Relaxed point defects in OsSi (P213)

Each is one defect in a periodic cell, named by the atoms that it adds and removes. Nearby atoms may have rearranged, and its site needn't be the most stable one. Unless it was free, the lattice is the bulk crystal's, which may come from another functional.

One interstitial H atom (HOs8Si8), relaxed in r2SCAN with the lattice free:
17
Lattice="-0.0129 4.6828 -4.6286 5.064 -0.0086 -4.6243 0.0121 -4.675 -4.6208" pbc="T T T"
Si 4.7 0.445 -11.063
Os 3.12 1.628 -9.687
Si 2.805 -0.561 -8.765
Os 0.574 0.59 -8.669
Os 4.353 -1.735 -7.374
Os 4.387 2.934 -7.381
Si 2.152 -2.873 -7.267
Si 2.322 1.643 -7.308
Si 4.714 0.445 -6.427
Os 1.862 3.959 -6.378
Os 1.846 -0.69 -6.333
Os 3.115 1.646 -5.074
Si 0.255 -1.903 -4.984
Si 0.276 2.796 -4.95
Si 2.858 -0.523 -4.146
Os 0.593 0.619 -4.029
H 1.105 -1.722 -2.887
